Relaxed structures: F-43m CdS(110) on F-43m BeSe(110)

3 cells of CdS(110) on 4 of BeSe(110), with [1-1-2] along [1-10]; the film is strained by +1.6% and +1.6% in the plane and −1.7% along its normal. The learned potential PET-MAD placed the film on the substrate, for up to three pairs of terminations. DFT then relaxed up to 6 Å on each side of the interface, with the rest of the substrate held and the rest of the film rigid, and the same atoms of each slab alone.

The interface (40 Be, 33 Cd, 33 S and 40 Se atoms), relaxed in r2SCAN+rVV10:
146
Lattice="7.291 0 0 0 10.311 0 0 0 53.76" pbc="T T F"
Se 0.002 1.208 7.28
Se 3.648 1.208 7.28
Se 0.002 6.363 7.28
Se 3.648 6.363 7.28
Be 1.825 2.209 7.827
Be 5.47 2.209 7.827
Be 1.825 7.365 7.827
Be 5.47 7.365 7.827
Be 0.003 0.011 9.158
Be 3.648 0.011 9.158
Se 1.824 3.871 9.22
Se 5.47 3.871 9.22
Be 0.003 5.167 9.158
Be 3.648 5.167 9.158
Se 1.824 9.027 9.22
Se 5.47 9.027 9.22
Se 0.001 1.28 11.027
Se 3.646 1.28 11.027
Be 1.824 2.573 11.049
Be 5.47 2.573 11.049
Se 0.001 6.436 11.027
Se 3.646 6.436 11.027
Be 1.824 7.729 11.049
Be 5.47 7.729 11.049
Be 0 0 12.848
Be 3.646 0 12.848
Se 1.823 3.867 12.848
Se 5.468 3.867 12.848
Be 0 5.155 12.848
Be 3.646 5.155 12.848
Se 1.823 9.022 12.848
Se 5.468 9.022 12.848
Se 0 1.289 14.671
Se 3.646 1.289 14.671
Be 1.823 2.578 14.671
Be 5.468 2.578 14.671
Se 0 6.444 14.671
Se 3.646 6.444 14.671
Be 1.823 7.733 14.671
Be 5.468 7.733 14.671
Be 0 0 16.494
Be 3.646 0 16.494
Se 1.823 3.867 16.494
Se 5.468 3.867 16.494
Be 0 5.155 16.494
Be 3.646 5.155 16.494
Se 1.823 9.022 16.494
Se 5.468 9.022 16.494
Se 0 1.289 18.317
Se 3.646 1.289 18.317
Be 1.823 2.578 18.317
Be 5.468 2.578 18.317
Se 0 6.444 18.317
Se 3.646 6.444 18.317
Be 1.823 7.733 18.317
Be 5.468 7.733 18.317
Be 7.282 0.019 20.113
Se 5.447 3.843 20.115
Be 3.645 5.138 20.093
Be 7.275 5.119 20.14
Se 1.827 9.066 20.069
Be 3.662 0.035 20.203
Se 1.827 3.839 20.167
Se 5.475 9.026 20.162
Be 1.752 7.68 21.763
Se 7.263 1.358 21.943
Se 0.009 6.407 21.947
Se 3.625 6.502 21.873
Be 1.883 2.543 22.024
Be 5.42 2.609 21.987
Be 5.495 7.735 22.011
Se 3.655 1.234 22.138
Be 7.141 9.978 23.221
Be 3.683 4.9 23.272
Se 1.677 8.902 23.531
Se 5.549 4.035 23.674
Se 1.918 3.811 23.889
Be 0.142 5.226 23.879
Se 5.443 8.899 23.942
Be 3.513 10.008 24.044
S 0.267 6.159 25.834
Cd 0.617 8.703 26.014
Cd 2.795 2.406 26.129
S 2.878 10.18 26.075
S 5.256 2.543 26.443
Cd 5.466 4.961 26.57
Cd 4.206 9.044 27.909
Cd 1.613 5.489 27.966
S 3.989 6.438 27.978
S 6.672 9.602 28.035
S 1.524 2.978 28.215
Cd 6.552 1.812 28.374
Cd 2.928 2.031 30.103
Cd 5.276 5.552 30.053
S 0.426 6.332 30.072
S 2.949 9.784 30.05
S 5.265 2.994 30.226
Cd 0.565 8.866 30.166
Cd 6.565 2.049 32.141
S 1.67 2.932 32.139
Cd 1.704 5.486 32.141
S 4.1 6.369 32.139
Cd 4.135 8.923 32.141
S 6.53 9.806 32.139
Cd 2.92 2.049 34.179
S 5.315 2.932 34.177
Cd 5.35 5.486 34.179
S 0.454 6.369 34.177
Cd 0.489 8.923 34.179
S 2.885 9.806 34.177
Cd 6.565 2.049 36.216
S 1.67 2.932 36.214
Cd 1.704 5.486 36.216
S 4.1 6.369 36.214
Cd 4.135 8.923 36.216
S 6.53 9.806 36.214
Cd 2.92 2.049 38.253
S 5.315 2.932 38.251
Cd 5.35 5.486 38.253
S 0.454 6.369 38.251
Cd 0.489 8.923 38.253
S 2.885 9.806 38.251
Cd 6.565 2.049 40.29
S 1.67 2.932 40.288
Cd 1.704 5.486 40.29
S 4.1 6.369 40.288
Cd 4.135 8.923 40.29
S 6.53 9.806 40.288
Cd 2.956 2.025 42.266
Cd 5.386 5.462 42.266
Cd 0.526 8.899 42.266
S 5.35 2.91 42.352
S 0.489 6.347 42.352
S 2.919 9.784 42.352
S 1.695 2.917 44.311
S 4.125 6.353 44.311
S 6.555 9.79 44.311
Cd 6.599 2.028 44.46
Cd 1.738 5.465 44.46
Cd 4.168 8.902 44.46
Cd 3.285 1.79 45.877
Cd 5.715 5.227 45.877
Cd 0.855 8.664 45.877
S 5.415 2.862 46.507
S 0.554 6.299 46.507
S 2.985 9.736 46.507

The strained slab of F-43m CdS(110) alone (33 Cd and 33 S atoms), relaxed in r2SCAN+rVV10:
66
Lattice="7.291 0 0 0 10.311 0 0 0 33.6" pbc="T T F"
S 5.396 2.859 6.509
S 0.534 6.297 6.511
S 2.962 9.738 6.512
Cd 3.269 1.789 7.142
Cd 5.697 5.223 7.141
Cd 0.835 8.662 7.138
Cd 6.582 2.023 8.557
Cd 1.721 5.462 8.557
Cd 4.151 8.898 8.557
S 1.677 2.916 8.706
S 4.108 6.35 8.704
S 6.539 9.787 8.705
Cd 2.941 2.022 10.747
S 5.333 2.905 10.662
Cd 5.369 5.458 10.747
S 0.472 6.342 10.664
Cd 0.509 8.895 10.749
S 2.902 9.78 10.664
Cd 6.548 2.046 12.726
S 1.652 2.929 12.724
Cd 1.687 5.483 12.726
S 4.082 6.366 12.724
Cd 4.117 8.92 12.726
S 6.513 9.803 12.724
Cd 2.902 2.046 14.763
S 5.298 2.929 14.761
Cd 5.332 5.483 14.763
S 0.437 6.366 14.761
Cd 0.472 8.92 14.763
S 2.867 9.803 14.761
Cd 6.548 2.046 16.801
S 1.652 2.929 16.799
Cd 1.687 5.483 16.801
S 4.082 6.366 16.799
Cd 4.117 8.92 16.801
S 6.513 9.803 16.799
Cd 2.902 2.046 18.838
S 5.298 2.929 18.836
Cd 5.332 5.483 18.838
S 0.437 6.366 18.836
Cd 0.472 8.92 18.838
S 2.867 9.803 18.836
Cd 6.548 2.046 20.875
S 1.652 2.929 20.873
Cd 1.687 5.483 20.875
S 4.082 6.366 20.873
Cd 4.117 8.92 20.875
S 6.513 9.803 20.873
Cd 2.939 2.023 22.851
S 5.332 2.908 22.937
Cd 5.369 5.46 22.851
S 0.472 6.345 22.937
Cd 0.508 8.897 22.851
S 2.902 9.782 22.937
S 1.677 2.914 24.896
S 4.108 6.351 24.896
S 6.538 9.788 24.896
Cd 6.581 2.025 25.044
Cd 1.721 5.462 25.044
Cd 4.151 8.899 25.044
Cd 3.268 1.788 26.462
Cd 5.698 5.225 26.462
Cd 0.837 8.662 26.462
S 5.398 2.859 27.091
S 0.537 6.296 27.091
S 2.967 9.733 27.091
